Relaxed point defects in InGaAs2 (P-4m2)

Each is one defect in a periodic cell, named by the atoms that it adds and removes. Nearby atoms may have rearranged, and its site needn't be the most stable one. Unless it was free, the lattice is the bulk crystal's, which may come from another functional.

One In vacancy (As32Ga16In15), relaxed in r2SCAN+rVV10:
63
Lattice="0 0 11.7955 -8.271 -8.271 -5.8978 8.271 -8.271 5.8978" pbc="T T T"
Ga -6.202 -10.207 -3.024
As -6.247 -8.09 -1.749
In -4.141 -12.363 -0.081
In 0.002 -8.371 0.031
In -4.21 -8.229 -0.047
In 0.001 -13.111 0.807
As 0.002 -1.941 1.396
As 0.002 -10.478 1.594
As -4.153 -10.305 1.57
As -4.192 -6.218 1.643
As 0.002 -6.226 1.579
Ga -2.006 -14.258 2.701
Ga 2.009 -14.258 2.702
Ga -2.051 -10.274 2.947
Ga 2.054 -10.274 2.946
Ga -2.075 -6.159 2.937
Ga 2.078 -6.159 2.937
As -2.035 -4.036 4.222
As 2.038 -4.036 4.222
As -2.076 -12.347 4.295
As 2.079 -12.347 4.295
As -2.095 -8.22 4.315
As 2.098 -8.22 4.315
As -6.304 -8.355 4.361
In 0.002 -16.497 5.821
In -4.115 -12.422 5.931
In 0.002 -12.397 5.895
In 4.118 -12.422 5.931
In -4.151 -8.286 5.947
In 0.002 -8.287 5.908
In 4.154 -8.286 5.947
In 0.001 -4.136 5.862
As -4.076 -6.152 7.437
As 4.079 -6.152 7.437
As 0.002 -2.051 7.43
As 0.002 -14.481 7.498
As -4.069 -10.364 7.544
As 0.002 -10.354 7.527
As 4.072 -10.364 7.544
As 0.002 -6.199 7.476
Ga 6.206 -10.207 8.771
Ga -2.054 -6.249 8.845
Ga 2.057 -6.249 8.845
Ga -2.045 -2.127 8.814
Ga 2.049 -2.127 8.814
Ga -2.009 -14.438 8.948
Ga 2.012 -14.438 8.948
Ga -2.001 -10.443 8.976
Ga 2.004 -10.443 8.976
As 6.25 -8.09 10.046
As -2.073 -8.301 10.23
As 2.076 -8.301 10.23
As -2.093 -4.18 10.197
As 2.096 -4.18 10.197
As -1.855 -12.492 10.454
As 1.858 -12.492 10.455
In 4.144 -12.363 11.714
In 4.214 -8.229 11.748
In 0.002 -4.164 11.742
As 0.002 -16.405 11.768
As 4.156 -10.304 13.365
As 4.195 -6.218 13.438
As 6.307 -8.355 16.157
